Relaxed structures from a DFT study of the aqueous equilibrium [Zn(NH3)(H2O)5]²⁺ ⇌ [Zn(NH3)(OH)(H2O)4]⁺ + H⁺

They can include metastable forms and fragments. Learned potentials proposed many of the starting structures.

A dissolved species (13 H, 1 N, 5 O and 1 Zn atoms, charge +2, singlet), relaxed in B3LYP-D4 in a continuum of water:
20
pbc="F F F"
Zn -0.044 -0.074 0.013
N 1.69 -1.199 -0.206
H 1.826 -1.512 -1.171
H 1.675 -2.04 0.378
H 2.529 -0.674 0.053
O 0.611 0.819 1.866
O -0.975 -0.864 -1.763
O 0.677 1.637 -1.111
O -1.065 -1.607 1.148
O -1.85 1.077 0.222
H 0.237 1.698 2.042
H 1.571 0.925 1.97
H -1.629 -0.269 -2.166
H -0.375 -1.114 -2.484
H 1.525 1.992 -0.795
H 0.814 1.456 -2.055
H -1.925 -1.867 0.78
H -1.245 -1.364 2.071
H -1.723 2.038 0.151
H -2.325 0.941 1.057

A dissolved species (11 H, 1 N, 4 O and 1 Zn atoms, charge +2, singlet), relaxed in B3LYP-D4 in a continuum of water:
17
pbc="F F F"
Zn 0.017 0.041 0.03
N -0.365 -1.681 -0.97
H -1.239 -2.115 -0.655
H -0.463 -1.52 -1.977
H 0.374 -2.379 -0.848
O 1.928 -0.566 0.785
O -1.83 0.968 -0.552
O -0.483 0.36 2
O 0.924 1.685 -0.811
H -2.623 0.423 -0.415
H 2.517 -0.98 0.132
H 1.869 1.588 -1.019
H -0.134 -0.281 2.643
H -1.432 0.445 2.191
H 2.454 0.143 1.192
H 0.507 2.053 -1.608
H -2.024 1.815 -0.117

A dissolved species (9 H, 1 N, 3 O and 1 Zn atoms, charge +2, singlet), relaxed in B3LYP-D4 in a continuum of water:
14
pbc="F F F"
Zn -0.026 0.001 0.026
N -1.746 0.067 1.026
H -1.744 -0.568 1.831
H -2.54 -0.201 0.434
H -1.944 1.006 1.385
O 0.254 1.545 -1.247
O 1.643 -0.002 1.163
O 0.168 -1.65 -1.127
H 2.487 0.063 0.683
H 1.126 1.6 -1.675
H -0.514 -1.786 -1.808
H 1.023 -1.768 -1.576
H 1.744 -0.743 1.785
H 0.069 2.435 -0.9

A dissolved species (11 H, 1 N, 4 O and 1 Zn atoms, charge +2, singlet), relaxed in B3LYP-D4 in a continuum of water:
17
pbc="F F F"
Zn -0.016 0.004 0.028
N 1.355 1.164 0.973
H 2.058 1.534 0.325
H 1.86 0.652 1.702
H 0.917 1.972 1.425
O -0.547 1.535 -1.381
O 0.574 -1.193 -1.539
O -1.978 0.057 0.648
O 0.159 -1.752 1.249
H -2.395 -0.796 0.857
H -1.218 1.285 -2.038
H 0.414 -2.147 -1.439
H 1.034 -2.175 1.222
H 0.221 -0.951 -2.411
H -0.026 -1.609 2.192
H -2.61 0.534 0.083
H 0.198 1.887 -1.896

A dissolved species (9 H, 1 N, 3 O and 1 Zn atoms, charge +2, singlet), relaxed in B3LYP-D4 in a continuum of water:
14
pbc="F F F"
Zn -0.019 0.005 0.027
N -1.748 0.078 1.013
H -1.854 -0.71 1.66
H -2.549 0.05 0.373
H -1.837 0.936 1.567
O 0.257 1.525 -1.275
O 1.638 0.022 1.179
O 0.191 -1.659 -1.103
H 2.488 0.03 0.705
H 1.128 1.575 -1.705
H -0.505 -1.83 -1.761
H 1.035 -1.757 -1.576
H 1.709 -0.685 1.844
H 0.066 2.421 -0.949

A dissolved species with 12 outer waters (37 H, 1 N, 17 O and 1 Zn atoms, charge +2, singlet), relaxed in B3LYP-D4 in a continuum of water:
56
pbc="F F F"
Zn -0.285 -0.196 -0.35
N 1.328 -1.52 -0.61
H 0.97 -2.452 -0.827
H 1.947 -1.628 0.194
H 1.912 -1.24 -1.4
O 0.466 0.77 1.421
O -1.071 -1.103 -2.173
O 0.697 1.363 -1.567
O -1.369 -1.628 0.863
O -2.01 1.098 -0.285
H 0.379 1.761 1.452
H 1.423 0.576 1.596
H -1.982 -0.809 -2.393
H -0.492 -0.84 -2.921
H 1.639 1.411 -1.265
H 0.741 1.002 -2.485
H -2.319 -1.724 0.587
H -1.417 -1.265 1.778
H -1.775 2.039 -0.454
H -2.544 1.066 0.549
O -0.849 3.485 -0.956
H -1.087 4.143 -1.625
H -0.202 2.864 -1.373
O 2.727 -2.49 2.37
H 1.869 -2.915 2.116
H 3.414 -3.084 2.032
O 3.492 -0.378 -3.025
H 3.906 -1.231 -2.824
H 3.528 0.14 -2.187
O 0.249 3.457 1.541
H -0.383 3.734 2.221
H -0.189 3.654 0.681
O 3.072 0.129 1.791
H 3.547 0.556 2.52
H 3.01 -0.836 2.024
O 0.364 -3.677 1.614
H -0.061 -4.18 2.325
H -0.314 -3.027 1.318
O -1.298 -0.225 3.217
H -0.538 0.21 2.758
H -0.983 -0.513 4.086
O 3.292 1.189 -0.747
H 3.866 1.968 -0.697
H 3.301 0.789 0.156
O 0.912 -0.119 -3.863
H 0.888 0.209 -4.774
H 1.863 -0.31 -3.659
O -3.642 -0.145 -2.089
H -3.187 0.518 -1.519
H -4.203 0.354 -2.702
O -4.041 -1.561 0.323
H -4.081 -0.785 0.922
H -4.08 -1.167 -0.574
O -3.52 0.709 1.939
H -4.047 1.405 2.359
H -2.833 0.444 2.593

A dissolved species (10 H, 1 N, 4 O and 1 Zn atoms, charge +1, singlet), relaxed in B3LYP-D4 in a continuum of water:
16
pbc="F F F"
Zn 0.23 -0.074 -0.218
N -1.676 0.638 -0.432
H -1.704 1.561 -0.875
H -2.141 0.729 0.475
H -2.257 0.016 -1.001
O 1.495 -0.77 -1.472
O 1.163 1.948 -0.374
O -0.638 -2.035 0.478
O 0.765 0.125 1.81
H 1.576 2.089 -1.241
H 0.051 -2.696 0.656
H 0.862 -0.704 2.306
H 1.326 -1.708 -1.636
H 1.586 0.621 1.959
H 0.574 2.71 -0.249
H -1.212 -2.45 -0.186

A dissolved species (8 H, 1 N, 3 O and 1 Zn atoms, charge +1, singlet), relaxed in B3LYP-D4 in a continuum of water:
13
pbc="F F F"
Zn -0.016 -0.324 0.437
N 1.159 -1.183 -0.963
H 1.19 -0.628 -1.824
H 2.126 -1.288 -0.641
H 0.83 -2.118 -1.223
O 0.79 1.595 0.582
O -0.393 -1.063 2.133
O -1.765 0.074 -0.632
H -1.672 0.671 -1.394
H 0.351 2.18 1.222
H -0.931 -0.453 2.658
H -2.498 0.436 -0.106
H 0.83 2.1 -0.248

A dissolved species (10 H, 1 N, 4 O and 1 Zn atoms, charge +1, singlet), relaxed in B3LYP-D4 in a continuum of water:
16
pbc="F F F"
Zn 0.347 -0.173 -0.216
N -1.309 0.997 -0.511
H -1.885 0.66 -1.287
H -1.909 1.015 0.318
H -1.065 1.97 -0.721
O 1.827 -0.591 -1.351
O -0.698 -2.036 -0.865
O 0.234 -1.07 1.687
O 1.404 1.447 0.931
H -1.662 -2.04 -0.748
H 0.877 2.232 1.152
H -0.537 -1.64 1.846
H 2.497 0.106 -1.312
H 2.176 1.79 0.453
H -0.56 -2.221 -1.808
H 0.262 -0.447 2.431

A dissolved species (10 H, 1 N, 4 O and 1 Zn atoms, charge +1, singlet), relaxed in B3LYP-D4 in a continuum of water:
16
pbc="F F F"
Zn 0.35 -0.168 -0.209
N -1.337 0.942 -0.551
H -1.945 0.512 -1.253
H -1.896 1.049 0.301
H -1.12 1.887 -0.882
O 1.864 -0.574 -1.304
O -0.624 -2.081 -0.818
O 0.242 -1.01 1.719
O 1.331 1.528 0.903
H -1.583 -2.128 -0.676
H 0.816 2.348 0.98
H 0.22 -0.36 2.44
H 2.515 0.14 -1.265
H 2.17 1.798 0.495
H -0.502 -2.267 -1.763
H -0.5 -1.615 1.884

A dissolved species (10 H, 1 N, 4 O and 1 Zn atoms, charge +1, singlet), relaxed in B3LYP-D4 in a continuum of water:
16
pbc="F F F"
Zn 0.344 -0.101 0.035
N -0.07 1.88 -0.266
H 0.397 2.249 -1.099
H 0.216 2.466 0.522
H -1.074 2.032 -0.399
O 1.983 -1.082 0.122
O -0.022 -0.482 -2.147
O -1.483 -1.12 0.325
O 0.219 0.198 2.248
H 0.471 -0.594 2.75
H -1.645 -1.447 1.225
H 0.107 -1.411 -2.396
H 2.274 -1.335 -0.765
H 0.821 0.891 2.562
H -0.917 -0.262 -2.454
H -1.62 -1.882 -0.262

A dissolved species with 12 outer waters (34 H, 1 N, 16 O and 1 Zn atoms, charge +1, singlet), relaxed in B3LYP-D4 in a continuum of water:
52
pbc="F F F"
Zn 0.029 -0.214 -0.675
N -1.27 1.137 -1.48
H -2.17 1.132 -0.996
H -0.912 2.095 -1.432
H -1.451 0.914 -2.47
O 1.387 -1.256 -1.632
O -1.432 -1.913 -1.156
O -0.377 -0.744 1.291
O 1.417 1.31 0.027
H -2.366 -1.601 -1.06
H 1.109 2.242 -0.107
H -0.39 -1.737 1.362
H 2.179 -0.716 -1.777
H 2.33 1.198 -0.338
H -1.283 -2.137 -2.096
H 0.321 -0.397 1.914
O 1.575 0.498 2.628
H 1.119 1.134 3.232
H 1.622 0.967 1.762
O -0.425 -3.415 0.971
H -0.884 -3.138 0.148
H 0.524 -3.451 0.698
O 0.141 3.675 -0.16
H 0.59 4.507 0.052
H -0.481 3.508 0.591
O -0.117 -2.046 -3.621
H 0.275 -2.722 -4.192
H 0.588 -1.776 -2.953
O -1.546 2.993 1.911
H -2.22 3.66 2.113
H -2.048 2.156 1.742
O -2.768 0.547 1.534
H -1.93 0.02 1.552
H -3.225 0.332 2.362
O 3.649 -1.184 1.475
H 3.134 -1.913 1.052
H 3.002 -0.707 2.029
O -1.503 0.214 -4.343
H -2.4 -0.061 -4.582
H -1.018 -0.629 -4.17
O 2.161 -3.064 0.089
H 2.659 -3.764 -0.358
H 1.885 -2.406 -0.633
O -3.871 -0.835 -0.625
H -3.597 -0.338 0.182
H -4.56 -1.448 -0.326
O 3.868 0.465 -0.716
H 3.897 -0.124 0.082
H 4.66 1.019 -0.661
O 0.076 2.303 4.062
H 0.552 3.09 4.367
H -0.506 2.621 3.33

A dissolved species with 12 outer waters (32 H, 1 N, 15 O and 1 Zn atoms, charge +1, singlet), relaxed in B3LYP-D4 in a continuum of water:
49
pbc="F F F"
Zn 0.223 -0.623 0.628
N 1.537 -1.53 -0.589
H 1.792 -0.923 -1.373
H 2.41 -1.793 -0.104
H 1.129 -2.385 -0.988
O 1.166 0.939 1.515
O -0.947 -1.518 1.884
O -1.229 0.171 -0.602
H -0.966 0.985 -1.12
H 0.653 1.332 2.285
H -0.596 -1.534 2.786
H -2.045 0.339 -0.077
H 1.357 1.687 0.872
O -0.166 1.875 3.59
H 0.197 2.696 3.954
H -1.105 2.086 3.344
O -3.05 0.008 1.427
H -3.882 -0.488 1.395
H -2.337 -0.641 1.718
O 3.53 -0.029 2.597
H 4.2 0.67 2.543
H 2.714 0.368 2.213
O 3.968 -2.223 0.999
H 4.797 -2.108 0.513
H 3.899 -1.425 1.579
O -1.202 -1.658 -2.749
H -1.351 -1.073 -1.977
H -0.844 -2.488 -2.356
O 0.651 0.049 -3.814
H 1.548 -0.275 -3.643
H 0.046 -0.66 -3.472
O -2.756 2.29 2.873
H -2.858 3.025 2.249
H -2.933 1.474 2.34
O -1.651 3.906 -3.53
H -1.597 4.794 -3.141
H -2.6 3.703 -3.536
O -0.175 2.049 -2.133
H -0.706 2.712 -2.635
H 0.175 1.401 -2.796
O -0.15 -3.867 -1.452
H -0.137 -4.746 -1.857
H -0.655 -3.962 -0.601
O -1.439 -3.935 0.93
H -2.402 -4.007 0.848
H -1.273 -3.025 1.325
O 1.585 2.87 -0.247
H 0.99 2.618 -1
H 2.482 2.869 -0.614

A dissolved species with 12 outer waters (36 H, 1 N, 17 O and 1 Zn atoms, charge +1, singlet), relaxed in B3LYP-D4 in a continuum of water:
55
pbc="F F F"
Zn 0.386 -0.355 0.275
N -0.669 -2.129 0.631
H -1.68 -2.017 0.533
H -0.388 -2.865 -0.02
H -0.499 -2.488 1.573
O 1.619 1.191 -0.123
O 0.493 0.108 2.454
O 2.208 -1.766 0.265
O -1.449 0.773 0.202
O 0.112 -0.743 -1.934
H 1.383 1.91 0.486
H 0.447 1.092 2.467
H 1.389 -0.097 2.81
H 2.21 -2.322 1.084
H 2.997 -1.185 0.352
H -2.15 0.448 0.819
H -1.428 1.751 0.296
H 0.691 -1.505 -2.189
H 0.472 0.055 -2.39
O -3.43 -0.282 1.75
H -3.068 -0.787 2.493
H -3.684 -0.96 1.075
O -4.027 -1.97 -0.316
H -3.831 -2.913 -0.204
H -3.468 -1.676 -1.077
O 3.883 0.338 0.766
H 4.656 0.745 0.351
H 3.049 0.782 0.375
O 2.237 -3 2.703
H 2.91 -3.684 2.835
H 2.63 -2.174 3.068
O -1.354 3.549 0.257
H -2.199 3.975 0.465
H -1.271 3.567 -0.739
O 3.098 -0.446 3.243
H 3.542 -0.094 2.431
H 3.513 -0.009 4
O 1.068 1.725 -2.569
H 1.86 1.926 -3.087
H 1.368 1.606 -1.596
O -3.297 1.629 -2.766
H -3.707 1.691 -3.641
H -3.041 0.68 -2.671
O 0.535 2.862 2.113
H 0.752 3.564 2.743
H -0.154 3.232 1.513
O -1.147 3.345 -2.408
H -0.331 2.801 -2.53
H -1.894 2.726 -2.588
O 1.858 -2.817 -2.218
H 1.453 -3.696 -2.179
H 2.081 -2.589 -1.282
O -2.534 -1.011 -2.413
H -1.553 -0.96 -2.263
H -2.646 -1.531 -3.224
